Relaxed crystal structures

Tc2Ge (I4/mmm), relaxed in r2SCAN:
{"group": "I4/mmm", "cell": {"a": 2.965, "c": 9.496}, "sites": [["Tc", "4e", 0, 0, 0.3382], ["Ge", "2a", 0, 0, 0]]}

Th2Ge (I4/mcm), relaxed in r2SCAN:
{"group": "I4/mcm", "cell": {"a": 7.429, "c": 6.084}, "sites": [["Th", "8h", 0.1636, 0.6636, 0], ["Ge", "4a", 0, 0, 0.25]]}

Ta2Ge (I4/mcm), relaxed in r2SCAN:
{"group": "I4/mcm", "cell": {"a": 6.194, "c": 5.234}, "sites": [["Ta", "8h", 0.1604, 0.6604, 0], ["Ge", "4a", 0, 0, 0.25]]}
